Relaxed point defects in KAlNi2O6 (P63/m)

Each is one defect in a periodic cell, named by the atoms that it adds and removes. Nearby atoms may have rearranged, and its site needn't be the most stable one. Unless it was free, the lattice is the bulk crystal's, which may come from another functional.

Co in place of one Ni atom (Al8CoK8Ni15O48, charge -1), relaxed in r2SCAN:
80
Lattice="9.6352 0 0 4.8176 8.3443 0 0 0 12.8813" pbc="T T T"
Al 9.635 0.014 -0.001
Ni 2.407 1.391 0.016
Ni 7.228 1.391 0.016
Al 7.241 4.162 -0.001
Al 12.032 4.162 -0.001
Ni 4.818 5.561 0.014
Ni 9.636 5.559 0.017
O 4.027 1.407 0.969
O 8.818 1.389 0.976
O 1.612 2.766 0.978
O 6.405 2.776 0.975
O 4.031 4.167 0.968
O 8.842 4.183 0.978
O 6.42 5.576 0.966
O 11.248 5.578 0.973
O 13.638 6.941 0.966
O 8.811 6.951 0.97
O 6.436 8.33 0.973
O 11.252 8.325 0.969
K 9.635 2.776 3.15
K 4.805 2.776 3.173
K 7.232 6.941 3.173
K 12.047 6.96 3.173
O 4.015 1.408 5.473
O 8.831 1.408 5.47
O 6.407 2.771 5.47
O 11.226 2.77 5.469
O 4.033 4.164 5.47
O 8.85 4.165 5.469
O 6.423 5.581 5.472
O 11.241 5.582 5.471
O 8.817 6.944 5.472
O 13.634 6.943 5.471
O 6.442 8.336 5.47
O 11.258 8.336 5.472
Al 0.001 0 6.437
Al 4.818 0 6.442
Ni 2.409 1.391 6.423
Ni 7.227 1.391 6.423
Al 2.409 4.172 6.437
Al 7.227 4.172 6.437
Ni 4.818 5.563 6.423
Ni 9.636 5.563 6.423
Ni 4.818 2.781 6.455
Ni 9.636 2.782 6.451
Ni 7.227 6.954 6.455
Ni 12.045 6.953 6.455
O 3.194 0.008 7.408
O 8.013 0.008 7.407
O 0.819 1.402 7.405
O 5.637 1.402 7.408
O 3.213 2.763 7.406
O 8.032 2.764 7.404
O 5.604 4.18 7.407
O 10.422 4.179 7.405
O 3.228 5.573 7.407
O 8.046 5.573 7.407
O 5.622 6.936 7.406
O 10.44 6.935 7.407
K 2.398 1.39 9.71
K 7.232 1.405 9.71
K 4.819 5.565 9.702
K 9.646 5.556 9.71
O 8.017 0 11.904
O 0.83 1.386 11.904
O 5.625 1.4 11.905
O 3.216 2.769 11.904
O 8.013 2.759 11.904
O 5.607 4.182 11.909
O 10.428 4.195 11.904
O 3.23 5.567 11.909
O 8.038 5.569 11.904
O 5.618 6.934 11.91
O 10.446 6.942 11.904
O 8.017 8.341 11.904
Ni 4.819 2.782 12.861
Co 9.635 2.78 12.865
Ni 7.225 6.952 12.86
Ni 12.044 6.951 12.861
Al 9.635 8.342 12.877
